Relaxed surfaces of ScSn3Ag4Te8 (R-3m)

Miller indices refer to the conventional cell with roughly a = 8.5 Å, c = 21.1 Å. A slab's termination, or an adsorbate's site, needn't be the most stable one. Unless it was free, the lattice is the bulk crystal's, which may come from another functional.

A (01-12) slab (8 Ag, 2 Sc, 6 Sn and 16 Te atoms), relaxed in r2SCAN with the first 16 atoms held:
32
Lattice="8.5428 0 0 0 8.5594 0 0 0 24.0496" pbc="T T F"
Sc 0 0.033 10.525
Ag 4.271 0.033 10.525
Te 2.124 2.121 10.496
Te 6.419 2.121 10.496
Sn 0 4.313 10.525
Ag 4.271 4.313 10.525
Te 2.124 6.505 10.553
Te 6.419 6.505 10.553
Te 0 0.001 13.503
Sn 2.136 2.181 13.548
Sn 6.407 2.181 13.548
Ag 2.136 6.461 13.548
Ag 6.407 6.461 13.548
Te 4.271 8.528 13.497
Te 0 4.394 13.599
Te 4.271 4.361 13.593
Te 0 0.111 7.545
Te 0 4.225 7.481
Te 4.271 4.229 7.514
Te 4.271 0.169 7.558
Ag 2.124 2.2 7.622
Ag 6.419 2.2 7.622
Sn 2.204 6.47 7.64
Sn 6.339 6.47 7.64
Sc 4.271 4.364 16.392
Ag 0 8.421 16.383
Ag 0 4.279 16.467
Sn 4.271 8.511 16.453
Te 2.158 2.262 16.626
Te 6.385 2.262 16.626
Te 2.152 6.348 16.679
Te 6.391 6.348 16.679

A (01-12) slab (8 Ag, 2 Sc, 6 Sn and 16 Te atoms), relaxed in r2SCAN with the first 8 atoms held:
32
Lattice="8.5428 0 0 0 8.5594 0 0 0 26.9994" pbc="T T F"
Te 0 0.001 13.406
Te 4.271 8.528 13.4
Sn 2.136 2.181 13.451
Sn 6.407 2.181 13.451
Te 0 4.394 13.503
Te 4.271 4.361 13.497
Ag 2.136 6.461 13.451
Ag 6.407 6.461 13.451
Te 0 7.253 8.19
Te 2.12 6.682 10.066
Te 6.423 6.682 10.066
Te 2.149 2.225 10.277
Te 6.394 2.225 10.277
Ag 4.271 0.096 10.586
Sc 0 0.307 10.566
Sn 0 4.278 10.595
Ag 4.271 4.406 10.66
Ag 0 0.237 16.339
Te 2.125 2.341 16.53
Te 6.418 2.341 16.53
Te 2.088 6.478 16.634
Te 6.455 6.478 16.634
Sn 4.271 0.228 16.691
Sc 4.271 4.438 16.703
Ag 0 4.555 17.526
Ag 2.122 2.092 19.435
Ag 6.421 2.092 19.435
Te 4.271 4.382 19.613
Sn 2.125 6.371 19.558
Sn 6.418 6.371 19.558
Te 4.271 0.252 19.674
Te 0 3.679 20.173

A (11-20) slab (12 Ag, 3 Sc, 9 Sn and 24 Te atoms), relaxed in r2SCAN:
48
Lattice="8.5594 0 0 0.0331 12.0931 0 0 0 27.7142" pbc="T T F"
Sn 2.169 3.219 7.324
Te 2.229 6.112 7.508
Te 6.296 6.156 7.464
Ag 6.401 3.965 9.095
Sn 8.492 6.344 9.343
Te 0.184 2.598 9.403
Te 4.1 2.561 9.416
Sc 4.31 6.365 9.512
Te 4.346 9.177 9.614
Te 0.114 9.222 9.721
Ag 4.261 11.934 9.826
Ag 8.578 11.993 9.791
Ag 2.262 8.962 11.585
Sn 2.156 2.947 11.727
Te 2.242 5.918 11.664
Te 6.338 5.967 11.702
Sn 6.483 9 11.671
Ag 6.458 2.932 11.773
Te 2.102 11.994 11.85
Te 6.48 12.059 11.788
Te 4.404 2.948 13.857
Te 8.519 2.962 13.857
Ag 4.251 5.949 13.857
Ag 0.108 6.02 13.857
Te 4.179 8.932 13.857
Te 0.063 9.012 13.857
Sn 4.288 11.982 13.857
Sc 8.558 12.028 13.857
Ag 6.458 2.932 15.941
Te 2.102 11.994 15.864
Te 6.48 12.059 15.926
Sn 2.156 2.947 15.987
Te 6.338 5.967 16.012
Sn 6.483 9 16.043
Te 2.242 5.918 16.05
Ag 2.262 8.962 16.129
Ag 4.261 11.934 17.888
Ag 8.578 11.993 17.923
Te 0.114 9.222 17.993
Te 4.346 9.177 18.1
Sc 4.31 6.365 18.203
Te 0.184 2.598 18.311
Te 4.1 2.561 18.298
Sn 8.492 6.344 18.371
Ag 6.401 3.965 18.619
Te 2.229 6.112 20.206
Te 6.296 6.156 20.25
Sn 2.169 3.219 20.39

A (10-14) slab (12 Ag, 3 Sc, 9 Sn and 24 Te atoms), relaxed in r2SCAN:
48
Lattice="8.5428 0 0 0 12.0931 0 0 0 27.7391" pbc="T T F"
Te 6.968 12.057 7.173
Sn 6.196 2.741 7.264
Te 1.967 1.054 7.594
Ag 2.302 10.716 8.733
Te 3.875 2.441 9.165
Ag 5.022 11.905 9.2
Sc 8.393 0.539 9.532
Te 7.904 3.404 9.542
Te 0.038 9.056 9.487
Te 4.413 9.077 9.536
Sn 4.38 6.085 9.662
Ag 8.535 6.25 9.909
Sn 2.094 9.056 11.648
Te 2.008 0.048 11.665
Te 6.363 0.11 11.717
Ag 2.2 2.935 11.672
Te 2.251 5.886 11.68
Ag 6.323 3.15 11.823
Te 6.341 6.192 11.831
Sn 6.489 9.233 11.779
Te 0.053 3.125 13.749
Te 4.311 3.07 13.784
Sn 0.041 0.012 13.87
Ag 4.148 0.012 13.87
Ag 0.115 6.058 13.87
Sc 4.237 6.058 13.87
Te 0.053 8.991 13.99
Te 4.311 9.046 13.955
Te 6.341 5.925 15.908
Ag 6.323 8.967 15.916
Sn 6.489 2.884 15.96
Te 6.363 12.006 16.022
Sn 2.094 3.061 16.091
Te 2.251 6.231 16.059
Ag 2.2 9.181 16.067
Te 2.008 12.069 16.074
Ag 8.535 5.867 17.83
Sn 4.38 6.031 18.077
Te 4.413 3.04 18.203
Te 7.904 8.712 18.197
Sc 8.393 11.578 18.207
Te 0.038 3.061 18.252
Ag 5.022 0.212 18.539
Te 3.875 9.675 18.575
Ag 2.302 1.401 19.006
Te 1.967 11.062 20.145
Sn 6.196 9.375 20.475
Te 6.968 0.06 20.566

A (11-23) slab (12 Ag, 3 Sc, 9 Sn and 24 Te atoms), relaxed in r2SCAN with the first 20 atoms held:
48
Lattice="8.5594 0 0 4.2631 14.1692 0 0 0 25.9037" pbc="T T F"
Te 8.527 6.455 11.075
Te 6.472 13.519 11.147
Te 10.647 13.543 11.096
Te 4.361 6.414 11.163
Sc 4.296 1.283 12.027
Sn 8.576 1.283 12.027
Ag 6.428 8.367 12.027
Sn 10.708 8.367 12.027
Te 6.384 3.215 12.908
Te 8.495 10.321 12.892
Te 2.209 3.191 12.959
Te 4.328 10.279 12.98
Ag 4.296 5.146 13.85
Ag 8.576 5.146 13.85
Ag 6.428 12.23 13.85
Sn 10.708 12.23 13.85
Te 4.264 0.012 14.721
Te 6.384 7.1 14.741
Te 2.209 7.076 14.792
Te 4.361 14.14 14.808
Te 6.54 6.325 7.18
Te 2.088 6.16 7.483
Sn 2.439 0.565 8.471
Te 8.977 2.682 8.516
Sn 4.369 7.711 8.517
Sc 8.502 7.866 8.619
Te 10.644 9.824 9.179
Te 6.461 9.856 9.205
Te 4.264 2.68 9.351
Ag 6.528 4.836 9.519
Ag 6.809 1.875 9.801
Sn 2.092 4.646 10.029
Ag 4.269 11.428 10.348
Ag 8.576 11.51 10.301
Ag 2.133 1.948 15.536
Sn 6.433 2.061 15.58
Sc 4.257 8.89 15.894
Sn 8.641 8.862 15.883
Ag 4.903 11.933 16.296
Ag 7.876 11.989 16.288
Te 4.134 3.817 16.539
Te 8.67 3.802 16.606
Te 10.779 10.891 16.687
Sn 6.407 5.792 17.303
Ag 2.126 5.652 17.49
Te 6.382 10.145 17.614
Te 4.146 7.332 18.373
Te 8.666 7.308 18.416

A (02-21) slab (12 Ag, 3 Sc, 9 Sn and 24 Te atoms), relaxed in r2SCAN with the first 20 atoms held:
48
Lattice="8.5428 0 0 -4.2714 14.2067 0 0 0 25.8169" pbc="T T F"
Te 2.148 4.584 11.081
Te 6.395 4.584 11.081
Te 0 11.684 11.101
Te 4.271 11.716 11.093
Ag 0 2.588 11.988
Sn 4.271 2.588 11.988
Sn -2.136 9.692 11.988
Sn 2.136 9.692 11.988
Te 2.148 0.593 12.896
Te 6.395 0.593 12.896
Te 0 7.668 12.883
Te 4.271 7.7 12.875
Ag 2.136 5.819 13.81
Ag 6.407 5.819 13.81
Sc 0 12.922 13.81
Ag 4.271 12.922 13.81
Te 0 3.938 14.744
Te 4.271 3.971 14.736
Te -2.124 11.045 14.724
Te 2.124 11.045 14.724
Te 0 4.985 7.405
Te 4.271 4.983 7.481
Sn 4.271 10.446 8.43
Sn 2.087 3.267 8.507
Sn 6.456 3.267 8.507
Te -2.381 8.279 8.955
Te 2.381 8.279 8.955
Te 4.271 1.095 9.227
Te 0 1.135 9.288
Ag 0 9.319 9.589
Ag 0 6.388 9.862
Sc 4.271 6.387 10.075
Ag -2.124 13.672 10.292
Ag 2.124 13.672 10.292
Ag 4.271 7.026 15.515
Sn 0 8.915 15.572
Sn 2.169 2.151 16.059
Sn 6.374 2.151 16.059
Ag -2.784 13.152 16.29
Ag 2.784 13.152 16.29
Te 0 14.161 16.587
Te -1.99 7.315 17.111
Te 1.99 7.315 17.111
Sc 0 5.208 17.266
Te 0 0.677 17.71
Ag 4.271 5.386 17.747
Te 2.173 3.752 18.51
Te 6.37 3.752 18.51

A (10-11) slab (16 Ag, 4 Sc, 12 Sn and 32 Te atoms), relaxed in r2SCAN with the first 24 atoms held:
64
Lattice="8.5594 0 0 -0.0331 14.8061 0 0 0 28.8549" pbc="T T F"
Te 0.032 2.432 12.657
Te 4.198 2.511 12.713
Te 2.175 6.155 12.657
Te 6.351 6.201 12.69
Te 4.295 9.835 12.657
Te 8.462 9.914 12.713
Te 2.055 13.604 12.69
Te 6.439 13.558 12.657
Ag 2.132 1.237 14.427
Sn 6.411 1.237 14.427
Ag 4.263 4.939 14.427
Ag 8.543 4.939 14.427
Sn 2.115 8.64 14.427
Ag 6.395 8.64 14.427
Ag 4.247 12.342 14.427
Ag 8.526 12.342 14.427
Te 4.328 7.366 16.142
Te 0.032 14.769 16.142
Te 4.231 0.042 16.198
Te 2.175 3.676 16.165
Te 6.351 3.723 16.198
Te 8.494 7.445 16.198
Te 2.055 11.126 16.198
Te 6.439 11.079 16.165
Sn 1.912 13.497 7.364
Te 6.834 1.144 8.64
Te 3.96 11.887 8.644
Te 4.52 5.422 8.753
Ag 4.552 2.69 8.913
Te 8.463 5.293 8.871
Te 2.301 1.078 9.044
Te 2.113 8.579 9.241
Te 0.007 12.332 9.239
Te 6.292 8.831 9.36
Ag 5.938 13.506 9.475
Ag 0.271 2.774 9.855
Ag 2.331 4.685 10.189
Sn 6.349 4.07 10.725
Sn 8.447 7.511 10.766
Sc 4.258 7.394 10.877
Sn 2.165 10.983 10.853
Sc -0.028 14.794 10.864
Ag 6.384 11.075 10.991
Sn 4.141 0.088 11.135
Sc -0.015 9.886 17.949
Sn 6.444 13.534 17.851
Sc 4.264 2.539 18.018
Sn 8.536 2.709 18
Sn 2.092 6.138 18.039
Ag 6.433 6.137 18.019
Sn 4.396 9.602 18
Ag 2.165 14.335 18.09
Ag 2.681 11.607 18.939
Te 4.305 5.038 19.487
Te 8.518 5.076 19.639
Te 2.023 8.607 19.625
Te 6.533 8.674 19.715
Ag 8.539 0.202 19.782
Te -0.002 12.252 19.786
Ag 4.453 14.571 19.813
Te 2.314 1.669 19.987
Te 6.325 1.818 19.971
Te 4.18 12.228 21.096
Sn 6.67 10.891 21.608
